Relaxed structures from a DFT study of interstitial H at the Σ5 (310)[001] symmetric tilt grain boundary in CsCl-type RhAl

They can include metastable forms and reference structures, such as a clean host or a free molecule. Learned potentials proposed many of the starting structures, and made any amorphous part.

A periodic cell (Al78HRh78), relaxed in r2SCAN with the first 24 atoms held:
157
Lattice="8.9356 0 0 0 9.419 0 0 0 25.4271" pbc="T T T"
Rh 0 4.357 0
Rh 2.979 4.357 0
Rh 5.957 4.357 0
Al 1.489 8.92 0
Al 4.468 8.92 0
Al 7.446 8.92 0
Rh 0 1.324 1.293
Rh 2.979 1.324 1.293
Rh 5.957 1.324 1.293
Al 1.489 6.071 1.302
Al 4.468 6.071 1.302
Al 7.446 6.071 1.302
Al 1.489 3.238 1.938
Al 4.468 3.238 1.938
Al 7.446 3.238 1.938
Al 1.489 3.238 23.49
Al 4.468 3.238 23.49
Al 7.446 3.238 23.49
Rh 0 1.324 24.134
Rh 2.979 1.324 24.134
Rh 5.957 1.324 24.134
Al 1.489 6.071 24.125
Al 4.468 6.071 24.125
Al 7.446 6.071 24.125
Rh 0 7.961 2.075
Rh 2.979 7.961 2.074
Rh 5.957 7.961 2.075
Al 1.489 0.446 3.054
Al 4.467 0.446 3.053
Al 7.446 0.446 3.054
Rh -0.001 5.103 3.057
Rh 2.978 5.103 3.055
Rh 5.957 5.103 3.056
Rh -0.001 2.352 4.019
Rh 2.978 2.352 4.018
Rh 5.957 2.352 4.018
Al 1.488 7.058 3.965
Al 4.467 7.058 3.965
Al 7.446 7.058 3.965
Al 1.488 4.202 4.946
Al 4.467 4.202 4.945
Al 7.446 4.202 4.946
Rh 2.977 8.934 4.949
Rh 5.956 8.934 4.949
Rh 8.935 8.934 4.951
Al 1.488 1.416 5.869
Al 4.466 1.416 5.867
Al 7.445 1.416 5.869
Rh 2.978 6.11 5.853
Rh 5.956 6.11 5.853
Rh 8.935 6.111 5.856
Rh 2.977 3.299 6.849
Rh 5.956 3.299 6.849
Al 1.489 7.996 6.831
Al 4.466 7.996 6.828
Al 7.444 7.996 6.831
Rh 8.934 3.301 6.852
Rh 2.978 0.477 7.749
Rh 5.954 0.478 7.749
Rh 8.934 0.479 7.749
Al 1.489 5.208 7.757
Al 4.466 5.206 7.756
Al 7.444 5.208 7.757
Al 4.466 2.348 8.74
Al 1.488 2.354 8.74
Al 7.444 2.354 8.74
Rh 2.981 7.059 8.682
Rh 5.951 7.059 8.682
Rh 8.934 7.063 8.682
Rh 2.98 4.303 9.647
Rh 5.952 4.303 9.647
Al 1.502 8.974 9.637
Al 7.43 8.974 9.637
Rh 8.934 4.315 9.655
Al 4.466 8.966 9.651
Rh 8.933 1.45 10.626
Rh 2.977 1.45 10.635
Rh 5.954 1.45 10.634
Al 1.515 6.164 10.736
Al 7.417 6.164 10.736
Al 4.466 6.17 10.782
Al 1.489 3.336 11.409
Al 4.466 3.339 11.412
Al 7.442 3.336 11.409
Rh 2.977 8.088 11.413
Rh 5.954 8.088 11.413
Rh 8.934 8.08 11.375
Al 1.473 0.478 12.715
Al 4.467 0.487 12.715
Al 7.462 0.478 12.715
Rh 2.976 5.046 12.716
Rh 5.958 5.046 12.716
Rh 8.935 5.038 12.714
H 0.003 6.909 12.721
Al 1.493 3.338 14.022
Al 4.469 3.341 14.02
Al 7.445 3.338 14.022
Rh 2.981 8.09 14.014
Rh 5.959 8.09 14.014
Rh 0.002 8.085 14.052
Al 4.469 6.173 14.648
Al 1.518 6.168 14.693
Al 7.42 6.167 14.694
Rh 0.002 1.452 14.805
Rh 2.981 1.452 14.796
Rh 5.958 1.452 14.795
Rh 0.001 4.317 15.775
Rh 2.983 4.305 15.783
Rh 5.955 4.304 15.783
Al 1.506 8.975 15.791
Al 4.47 8.966 15.777
Al 7.433 8.975 15.792
Al 1.491 2.356 16.689
Al 4.469 2.35 16.689
Al 7.447 2.356 16.689
Rh 0.002 7.065 16.747
Rh 2.984 7.062 16.747
Rh 5.955 7.062 16.747
Rh 0.001 0.481 17.68
Rh 2.981 0.479 17.679
Rh 5.957 0.48 17.679
Al 1.491 5.21 17.672
Al 4.469 5.208 17.673
Al 7.446 5.21 17.671
Rh 0.001 3.303 18.576
Rh 2.979 3.301 18.58
Rh 5.958 3.301 18.58
Al 1.491 7.997 18.598
Al 4.469 7.997 18.6
Al 7.446 7.997 18.597
Al 1.489 1.418 19.56
Al 4.468 1.418 19.561
Al 7.447 1.418 19.559
Rh 0 6.112 19.573
Rh 2.979 6.111 19.576
Rh 5.957 6.111 19.576
Al 1.489 4.203 20.482
Al 4.468 4.203 20.483
Al 7.447 4.203 20.482
Rh 0 8.935 20.477
Rh 2.978 8.934 20.479
Rh 5.957 8.934 20.479
Rh 0 2.352 21.409
Rh 2.978 2.352 21.409
Rh 5.957 2.352 21.409
Al 1.489 7.058 21.462
Al 4.468 7.058 21.463
Al 7.447 7.058 21.462
Al 1.489 0.447 22.373
Al 4.468 0.447 22.374
Al 7.447 0.447 22.373
Rh 0 5.104 22.371
Rh 2.978 5.104 22.373
Rh 5.957 5.104 22.372
Rh 2.978 7.962 23.353
Rh 5.956 7.962 23.353
Rh 8.935 7.962 23.352

A periodic cell (Al78HRh78), relaxed in r2SCAN with the first 24 atoms held:
157
Lattice="8.9356 0 0 0 9.419 0 0 0 25.4271" pbc="T T T"
Rh 0 4.357 0
Rh 2.979 4.357 0
Rh 5.957 4.357 0
Al 1.489 8.92 0
Al 4.468 8.92 0
Al 7.446 8.92 0
Rh 0 1.324 1.293
Rh 2.979 1.324 1.293
Rh 5.957 1.324 1.293
Al 1.489 6.071 1.302
Al 4.468 6.071 1.302
Al 7.446 6.071 1.302
Al 1.489 3.238 1.938
Al 4.468 3.238 1.938
Al 7.446 3.238 1.938
Al 1.489 3.238 23.49
Al 4.468 3.238 23.49
Al 7.446 3.238 23.49
Rh 0 1.324 24.134
Rh 2.979 1.324 24.134
Rh 5.957 1.324 24.134
Al 1.489 6.071 24.125
Al 4.468 6.071 24.125
Al 7.446 6.071 24.125
Rh 0 7.962 2.076
Rh 2.979 7.962 2.076
Rh 5.957 7.962 2.076
Al 1.489 0.447 3.055
Al 4.468 0.446 3.055
Al 7.446 0.447 3.055
Rh 0 5.104 3.057
Rh 2.978 5.104 3.057
Rh 5.957 5.104 3.056
Rh 0 2.352 4.019
Rh 2.978 2.352 4.019
Rh 5.957 2.352 4.019
Al 1.489 7.059 3.967
Al 4.467 7.059 3.966
Al 7.446 7.059 3.966
Al 1.489 4.203 4.947
Al 4.467 4.203 4.946
Al 7.446 4.203 4.946
Rh -0.001 8.935 4.953
Rh 2.978 8.935 4.953
Rh 5.957 8.934 4.952
Al 1.488 1.417 5.871
Al 4.468 1.417 5.87
Al 7.445 1.417 5.87
Rh -0.001 6.112 5.857
Rh 2.978 6.112 5.857
Rh 5.957 6.111 5.855
Al 1.488 7.997 6.834
Al 4.468 7.996 6.834
Al 7.445 7.996 6.834
Rh 2.978 3.301 6.85
Rh 5.956 3.301 6.85
Rh 8.934 3.301 6.85
Rh 2.98 0.48 7.753
Rh 5.956 0.478 7.754
Rh 8.933 0.48 7.753
Al 1.488 5.209 7.758
Al 4.469 5.209 7.759
Al 7.444 5.209 7.759
Al 1.488 2.354 8.739
Al 4.47 2.353 8.741
Al 7.443 2.353 8.741
Rh 2.979 7.063 8.688
Rh 5.956 7.061 8.687
Rh 8.933 7.062 8.688
Rh 2.981 4.306 9.647
Rh 8.931 4.305 9.647
Al 1.488 8.974 9.636
Rh 5.956 4.308 9.651
Al 4.469 8.97 9.651
Al 7.443 8.97 9.651
Rh 0.003 1.452 10.637
Rh 2.972 1.452 10.637
Rh 5.955 1.452 10.636
Al 1.488 6.145 10.739
Al 4.472 6.168 10.775
Al 7.44 6.169 10.775
Al 4.467 3.341 11.411
Al 7.444 3.341 11.411
Al 1.488 3.355 11.409
Rh 0.015 8.071 11.405
Rh 2.961 8.07 11.404
Rh 5.955 8.089 11.415
Al 4.465 0.48 12.715
Al 7.45 0.48 12.715
Al 1.489 0.628 12.713
Rh 2.982 5.049 12.717
Rh 5.957 5.05 12.717
Rh 8.932 5.049 12.717
H 1.496 8.015 12.753
Al 4.471 3.34 14.02
Al 7.447 3.34 14.02
Al 1.491 3.353 14.022
Rh 0.02 8.065 14.019
Rh 2.964 8.064 14.018
Rh 5.96 8.086 14.012
Al 1.491 6.142 14.694
Al 4.476 6.166 14.657
Al 7.442 6.167 14.657
Rh 0.007 1.448 14.792
Rh 2.977 1.448 14.792
Rh 5.96 1.45 14.794
Rh 2.984 4.302 15.783
Rh 5.959 4.305 15.78
Rh 8.934 4.302 15.783
Al 1.492 8.97 15.792
Al 4.473 8.968 15.777
Al 7.446 8.968 15.777
Al 1.491 2.353 16.69
Al 4.472 2.351 16.689
Al 7.445 2.351 16.689
Rh 0.001 7.062 16.741
Rh 2.982 7.062 16.741
Rh 5.959 7.06 16.742
Rh 0 0.478 17.675
Rh 2.982 0.478 17.675
Rh 5.958 0.477 17.675
Al 1.491 5.207 17.671
Al 4.471 5.208 17.67
Al 7.446 5.208 17.67
Rh 0.001 3.299 18.578
Rh 2.981 3.299 18.578
Rh 5.959 3.299 18.578
Al 1.49 7.995 18.595
Al 4.47 7.995 18.595
Al 7.447 7.995 18.595
Al 1.49 1.416 19.558
Al 4.469 1.416 19.559
Al 7.447 1.416 19.559
Rh 0 6.111 19.571
Rh 2.979 6.111 19.571
Rh 5.957 6.11 19.574
Al 1.49 4.202 20.482
Al 4.468 4.202 20.482
Al 7.447 4.202 20.482
Rh 0.001 8.933 20.475
Rh 2.979 8.933 20.475
Rh 5.958 8.933 20.476
Rh 0 2.351 21.408
Rh 2.978 2.351 21.408
Rh 5.957 2.351 21.408
Al 1.49 7.057 21.46
Al 4.468 7.057 21.461
Al 7.447 7.057 21.461
Al 1.489 0.447 22.373
Al 4.468 0.447 22.373
Al 7.447 0.447 22.373
Rh 0 5.104 22.371
Rh 2.978 5.104 22.371
Rh 5.957 5.103 22.372
Rh -0.001 7.962 23.351
Rh 2.978 7.962 23.351
Rh 5.956 7.962 23.351

A periodic cell (Al78HRh78), relaxed in r2SCAN with the first 24 atoms held:
157
Lattice="8.9356 0 0 0 9.419 0 0 0 25.4271" pbc="T T T"
Rh 0 4.357 0
Rh 2.979 4.357 0
Rh 5.957 4.357 0
Al 1.489 8.92 0
Al 4.468 8.92 0
Al 7.446 8.92 0
Rh 0 1.324 1.293
Rh 2.979 1.324 1.293
Rh 5.957 1.324 1.293
Al 1.489 6.071 1.302
Al 4.468 6.071 1.302
Al 7.446 6.071 1.302
Al 1.489 3.238 1.938
Al 4.468 3.238 1.938
Al 7.446 3.238 1.938
Al 1.489 3.238 23.49
Al 4.468 3.238 23.49
Al 7.446 3.238 23.49
Rh 0 1.324 24.134
Rh 2.979 1.324 24.134
Rh 5.957 1.324 24.134
Al 1.489 6.071 24.125
Al 4.468 6.071 24.125
Al 7.446 6.071 24.125
Rh 0 7.961 2.075
Rh 2.979 7.961 2.076
Rh 5.957 7.962 2.076
Al 1.489 0.445 3.055
Al 4.467 0.445 3.055
Al 7.446 0.445 3.055
Rh -0.001 5.102 3.056
Rh 2.978 5.102 3.056
Rh 5.957 5.102 3.056
Rh 0 2.349 4.02
Rh 2.978 2.349 4.02
Rh 5.957 2.349 4.02
Al 1.489 7.057 3.966
Al 4.467 7.057 3.967
Al 7.446 7.057 3.966
Al 1.488 4.2 4.946
Al 4.467 4.2 4.947
Al 7.446 4.199 4.947
Rh 2.978 8.932 4.953
Rh 5.956 8.932 4.953
Rh 8.935 8.932 4.953
Al 1.488 1.412 5.873
Al 4.467 1.413 5.873
Al 7.445 1.413 5.872
Rh -0.001 6.108 5.854
Rh 2.978 6.108 5.854
Rh 5.956 6.107 5.854
Al 1.488 7.993 6.835
Al 4.468 7.992 6.835
Al 7.445 7.992 6.835
Rh -0.001 3.296 6.851
Rh 2.977 3.296 6.851
Rh 5.956 3.297 6.851
Rh 2.978 0.474 7.758
Rh 5.956 0.474 7.756
Rh 8.935 0.474 7.758
Al 1.488 5.205 7.757
Al 4.466 5.205 7.757
Al 7.446 5.205 7.757
Al 1.488 2.346 8.745
Al 4.466 2.349 8.741
Al 7.446 2.349 8.741
Rh 2.977 7.055 8.685
Rh 5.956 7.055 8.686
Rh 8.934 7.055 8.685
Rh -0.001 4.301 9.647
Rh 2.977 4.301 9.647
Rh 5.956 4.305 9.647
Al 1.488 8.964 9.652
Al 4.465 8.96 9.653
Al 7.446 8.96 9.653
Rh 2.98 1.446 10.645
Rh 8.93 1.446 10.646
Rh 5.955 1.451 10.628
Al 1.488 6.156 10.762
Al 4.467 6.165 10.767
Al 7.444 6.165 10.767
Al 1.487 3.34 11.411
Al 4.462 3.349 11.407
Al 7.448 3.349 11.406
Rh 0.007 8.068 11.409
Rh 2.968 8.068 11.409
Rh 5.955 8.081 11.411
Al 4.43 0.415 12.688
Al 7.484 0.414 12.689
Al 1.489 0.484 12.714
Rh 5.957 5.05 12.714
Rh 0.003 5.061 12.712
Rh 2.974 5.062 12.712
H 5.962 1.816 13.209
Al 1.491 3.35 14.02
Al 4.444 3.382 14.031
Al 7.473 3.382 14.031
Rh 0.008 8.084 14.012
Rh 2.976 8.084 14.012
Rh 5.96 8.079 14.02
Al 1.491 6.171 14.655
Al 4.468 6.176 14.658
Al 7.449 6.176 14.658
Rh 0.001 1.458 14.791
Rh 2.983 1.458 14.791
Rh 5.96 1.459 14.787
Rh 0.007 4.316 15.789
Rh 2.974 4.316 15.789
Rh 5.959 4.313 15.783
Al 1.492 8.97 15.774
Al 4.462 8.959 15.774
Al 7.457 8.959 15.775
Al 1.491 2.357 16.688
Al 4.457 2.367 16.695
Al 7.46 2.367 16.695
Rh 0.003 7.064 16.742
Rh 2.979 7.064 16.742
Rh 5.959 7.064 16.743
Rh 5.958 0.495 17.643
Rh 0.003 0.482 17.672
Rh 2.978 0.482 17.672
Al 1.49 5.216 17.678
Al 4.469 5.215 17.673
Al 7.448 5.215 17.674
Rh 0.003 3.305 18.582
Rh 2.978 3.305 18.582
Rh 5.958 3.305 18.58
Al 1.49 8 18.594
Al 4.469 8.001 18.589
Al 7.447 8.002 18.59
Al 1.49 1.419 19.558
Al 4.469 1.42 19.554
Al 7.447 1.42 19.554
Rh 0 6.115 19.575
Rh 2.979 6.116 19.575
Rh 5.957 6.116 19.573
Al 1.49 4.206 20.485
Al 4.468 4.206 20.483
Al 7.447 4.206 20.483
Rh 0 8.937 20.474
Rh 2.98 8.937 20.474
Rh 5.957 8.941 20.462
Rh 0 2.353 21.409
Rh 2.979 2.353 21.408
Rh 5.957 2.353 21.407
Al 1.49 7.061 21.462
Al 4.468 7.061 21.46
Al 7.446 7.061 21.46
Al 1.489 0.449 22.372
Al 4.468 0.45 22.37
Al 7.446 0.45 22.37
Rh 0 5.106 22.372
Rh 2.979 5.105 22.372
Rh 5.957 5.106 22.371
Rh 5.957 7.964 23.346
Rh 2.979 7.963 23.351
Rh 8.934 7.963 23.351

A periodic cell (Al78HRh78), relaxed in r2SCAN with the first 24 atoms held:
157
Lattice="8.9356 0 0 0 9.419 0 0 0 25.4271" pbc="T T T"
Rh 0 4.357 0
Rh 2.979 4.357 0
Rh 5.957 4.357 0
Al 1.489 8.92 0
Al 4.468 8.92 0
Al 7.446 8.92 0
Rh 0 1.324 1.293
Rh 2.979 1.324 1.293
Rh 5.957 1.324 1.293
Al 1.489 6.071 1.302
Al 4.468 6.071 1.302
Al 7.446 6.071 1.302
Al 1.489 3.238 1.938
Al 4.468 3.238 1.938
Al 7.446 3.238 1.938
Al 1.489 3.238 23.49
Al 4.468 3.238 23.49
Al 7.446 3.238 23.49
Rh 0 1.324 24.134
Rh 2.979 1.324 24.134
Rh 5.957 1.324 24.134
Al 1.489 6.071 24.125
Al 4.468 6.071 24.125
Al 7.446 6.071 24.125
Rh 0 7.962 2.074
Rh 2.979 7.962 2.074
Rh 5.957 7.962 2.074
Al 1.489 0.446 3.053
Al 4.467 0.447 3.053
Al 7.446 0.447 3.053
Rh -0.001 5.104 3.056
Rh 2.978 5.104 3.056
Rh 5.957 5.103 3.055
Rh 0 2.351 4.017
Rh 2.978 2.351 4.017
Rh 5.957 2.352 4.018
Al 1.489 7.059 3.964
Al 4.467 7.059 3.964
Al 7.446 7.059 3.964
Al 1.489 4.202 4.944
Al 4.467 4.202 4.944
Al 7.446 4.202 4.944
Rh -0.001 8.935 4.949
Rh 2.978 8.935 4.949
Rh 5.956 8.936 4.948
Al 1.488 1.416 5.87
Al 4.467 1.416 5.869
Al 7.446 1.416 5.869
Rh 2.978 6.112 5.853
Rh 5.956 6.111 5.852
Rh 8.934 6.112 5.853
Rh 2.978 3.299 6.847
Rh 5.956 3.299 6.847
Rh 8.934 3.299 6.847
Al 1.488 8 6.827
Al 4.47 8 6.825
Al 7.442 8 6.826
Al 1.488 5.205 7.749
Rh 2.978 0.478 7.755
Rh 5.956 0.478 7.752
Rh 8.934 0.478 7.755
Al 4.468 5.207 7.754
Al 7.444 5.207 7.754
Al 1.488 2.353 8.739
Al 4.467 2.352 8.739
Al 7.445 2.352 8.739
Rh 2.981 7.065 8.675
Rh 5.956 7.063 8.681
Rh 8.93 7.065 8.675
Rh 2.978 4.308 9.648
Rh 5.956 4.308 9.646
Rh 8.933 4.308 9.648
Al 1.488 8.974 9.653
Al 4.469 8.969 9.653
Al 7.442 8.969 9.652
Rh 2.977 1.453 10.639
Rh 5.955 1.452 10.632
Rh 8.932 1.453 10.639
Al 1.488 6.195 10.648
Al 4.477 6.176 10.753
Al 7.434 6.176 10.753
Al 1.487 3.341 11.406
Al 4.469 3.345 11.409
Al 7.441 3.345 11.409
Rh 2.981 8.084 11.411
Rh 5.955 8.089 11.418
Rh 8.929 8.084 11.411
Al 1.49 0.489 12.715
Al 4.467 0.492 12.715
Al 7.447 0.493 12.715
Rh 0.003 5.12 12.717
Rh 2.974 5.119 12.718
Rh 5.957 5.051 12.717
H 1.488 6.07 12.717
Al 1.492 3.341 14.026
Al 4.473 3.345 14.023
Al 7.445 3.345 14.023
Rh 2.986 8.083 14.015
Rh 5.96 8.088 14.008
Rh 8.934 8.083 14.015
Al 4.48 6.177 14.678
Al 7.438 6.177 14.679
Rh 0.002 1.453 14.791
Rh 2.982 1.452 14.792
Rh 5.96 1.451 14.798
Al 1.492 6.196 14.784
Rh 0.001 4.307 15.782
Rh 2.981 4.307 15.782
Rh 5.959 4.307 15.784
Al 1.492 8.972 15.775
Al 4.473 8.967 15.775
Al 7.446 8.967 15.775
Al 1.491 2.353 16.691
Al 4.47 2.352 16.691
Al 7.448 2.352 16.691
Rh 5.959 7.064 16.747
Rh 2.985 7.066 16.754
Rh 8.934 7.066 16.754
Rh 0.001 0.478 17.674
Rh 2.98 0.478 17.674
Rh 5.958 0.478 17.676
Al 1.491 5.205 17.68
Al 4.471 5.207 17.675
Al 7.446 5.207 17.675
Rh 0.001 3.299 18.581
Rh 2.98 3.299 18.581
Rh 5.958 3.299 18.581
Al 1.49 8 18.601
Al 4.473 8 18.603
Al 7.444 8 18.603
Al 1.49 1.416 19.558
Al 4.468 1.416 19.559
Al 7.447 1.416 19.559
Rh 0 6.112 19.576
Rh 2.98 6.112 19.576
Rh 5.958 6.111 19.577
Al 1.49 4.202 20.484
Al 4.468 4.202 20.484
Al 7.447 4.202 20.484
Rh 0.001 8.935 20.479
Rh 2.979 8.935 20.479
Rh 5.958 8.935 20.48
Rh 0 2.351 21.41
Rh 2.978 2.351 21.41
Rh 5.957 2.351 21.41
Al 1.49 7.058 21.463
Al 4.468 7.058 21.464
Al 7.447 7.058 21.464
Al 1.489 0.447 22.374
Al 4.468 0.448 22.375
Al 7.447 0.448 22.375
Rh 0 5.104 22.372
Rh 2.978 5.104 22.372
Rh 5.957 5.104 22.373
Rh -0.001 7.962 23.353
Rh 2.978 7.962 23.353
Rh 5.956 7.962 23.353

A periodic cell (Al78HRh78), relaxed in r2SCAN with the first 24 atoms held:
157
Lattice="8.9356 0 0 0 9.419 0 0 0 25.4271" pbc="T T T"
Rh 0 4.357 0
Rh 2.979 4.357 0
Rh 5.957 4.357 0
Al 1.489 8.92 0
Al 4.468 8.92 0
Al 7.446 8.92 0
Rh 0 1.324 1.293
Rh 2.979 1.324 1.293
Rh 5.957 1.324 1.293
Al 1.489 6.071 1.302
Al 4.468 6.071 1.302
Al 7.446 6.071 1.302
Al 1.489 3.238 1.938
Al 4.468 3.238 1.938
Al 7.446 3.238 1.938
Al 1.489 3.238 23.49
Al 4.468 3.238 23.49
Al 7.446 3.238 23.49
Rh 0 1.324 24.134
Rh 2.979 1.324 24.134
Rh 5.957 1.324 24.134
Al 1.489 6.071 24.125
Al 4.468 6.071 24.125
Al 7.446 6.071 24.125
Rh 0 7.958 2.075
Rh 2.979 7.958 2.074
Rh 5.957 7.958 2.075
Al 1.489 0.44 3.052
Al 4.468 0.44 3.052
Al 7.446 0.44 3.052
Rh -0.001 5.097 3.054
Rh 2.978 5.097 3.053
Rh 5.957 5.097 3.054
Rh 0 2.341 4.018
Rh 2.978 2.341 4.018
Rh 5.957 2.341 4.018
Al 1.489 7.049 3.964
Al 4.468 7.049 3.964
Al 7.446 7.049 3.964
Al 1.489 4.189 4.943
Al 4.467 4.189 4.943
Al 7.446 4.189 4.943
Rh -0.001 8.921 4.949
Rh 2.978 8.921 4.948
Rh 5.957 8.921 4.949
Rh -0.001 6.093 5.849
Rh 2.978 6.094 5.85
Rh 5.957 6.093 5.85
Al 1.488 1.399 5.868
Al 4.468 1.399 5.868
Al 7.446 1.399 5.869
Rh 2.978 3.28 6.846
Rh 5.956 3.28 6.846
Rh 8.935 3.28 6.846
Al 1.488 7.977 6.827
Al 4.468 7.977 6.827
Al 7.446 7.976 6.828
Rh 2.978 0.455 7.749
Rh 5.956 0.456 7.752
Rh 8.935 0.456 7.752
Al 1.49 5.184 7.753
Al 4.466 5.184 7.753
Al 7.446 5.185 7.753
Al 1.488 2.327 8.735
Al 4.467 2.327 8.735
Al 7.446 2.328 8.736
Rh 0.001 7.033 8.675
Rh 2.978 7.035 8.677
Rh 5.954 7.033 8.675
Rh 0 4.277 9.642
Rh 2.978 4.273 9.645
Rh 5.955 4.277 9.642
Al 1.493 8.941 9.644
Al 4.462 8.941 9.644
Al 7.445 8.928 9.645
Rh 2.977 1.426 10.629
Rh 5.956 1.42 10.629
Rh 8.934 1.42 10.628
Al 1.504 6.133 10.743
Al 4.451 6.133 10.743
Al 7.445 6.139 10.743
Al 1.484 3.314 11.415
Al 4.47 3.314 11.415
Al 7.445 3.318 11.41
Rh 0.019 8.028 11.395
Rh 5.935 8.028 11.395
Rh 2.977 8.057 11.411
Al 7.446 0.301 12.549
Al 1.488 0.477 12.699
Al 4.469 0.477 12.699
Rh 0.004 5.062 12.687
Rh 2.978 5.053 12.7
Rh 5.953 5.062 12.688
H 7.449 1.686 13.827
Al 1.49 3.376 14.024
Al 4.471 3.376 14.024
Al 7.448 3.523 14.048
Rh 0.007 8.117 14.017
Rh 2.981 8.111 14.007
Rh 5.955 8.117 14.018
Al 1.493 6.194 14.64
Al 4.466 6.194 14.64
Al 7.448 6.223 14.659
Rh 2.981 1.479 14.785
Rh 5.965 1.491 14.815
Rh 8.934 1.492 14.815
Rh 0.01 4.345 15.8
Rh 2.98 4.335 15.782
Rh 5.95 4.344 15.801
Al 1.496 8.991 15.775
Al 4.465 8.991 15.775
Al 7.448 8.968 15.793
Al 1.499 2.382 16.695
Al 4.461 2.382 16.695
Al 7.448 2.395 16.716
Rh 0.006 7.085 16.744
Rh 2.98 7.085 16.739
Rh 5.955 7.084 16.744
Rh 0.002 0.503 17.669
Rh 2.98 0.5 17.674
Rh 5.958 0.504 17.669
Al 1.497 5.234 17.68
Al 4.462 5.234 17.68
Al 7.447 5.235 17.681
Rh 0.004 3.321 18.589
Rh 2.98 3.319 18.584
Rh 5.955 3.321 18.589
Al 1.491 8.016 18.593
Al 4.468 8.016 18.593
Al 7.447 8.014 18.593
Al 1.49 1.431 19.559
Al 4.469 1.431 19.559
Al 7.447 1.433 19.559
Rh 0.001 6.129 19.577
Rh 2.979 6.129 19.578
Rh 5.957 6.129 19.577
Al 1.491 4.216 20.488
Al 4.467 4.216 20.488
Al 7.447 4.216 20.486
Rh 0 8.949 20.472
Rh 2.979 8.947 20.477
Rh 5.958 8.949 20.472
Rh 0 2.361 21.412
Rh 2.978 2.36 21.41
Rh 5.957 2.361 21.412
Al 1.489 7.07 21.464
Al 4.468 7.069 21.464
Al 7.447 7.069 21.462
Al 1.488 0.454 22.372
Al 4.469 0.454 22.372
Al 7.446 0.454 22.371
Rh 0 5.111 22.373
Rh 2.979 5.111 22.374
Rh 5.957 5.111 22.373
Rh 2.978 7.966 23.354
Rh 5.957 7.966 23.351
Rh 8.935 7.966 23.351
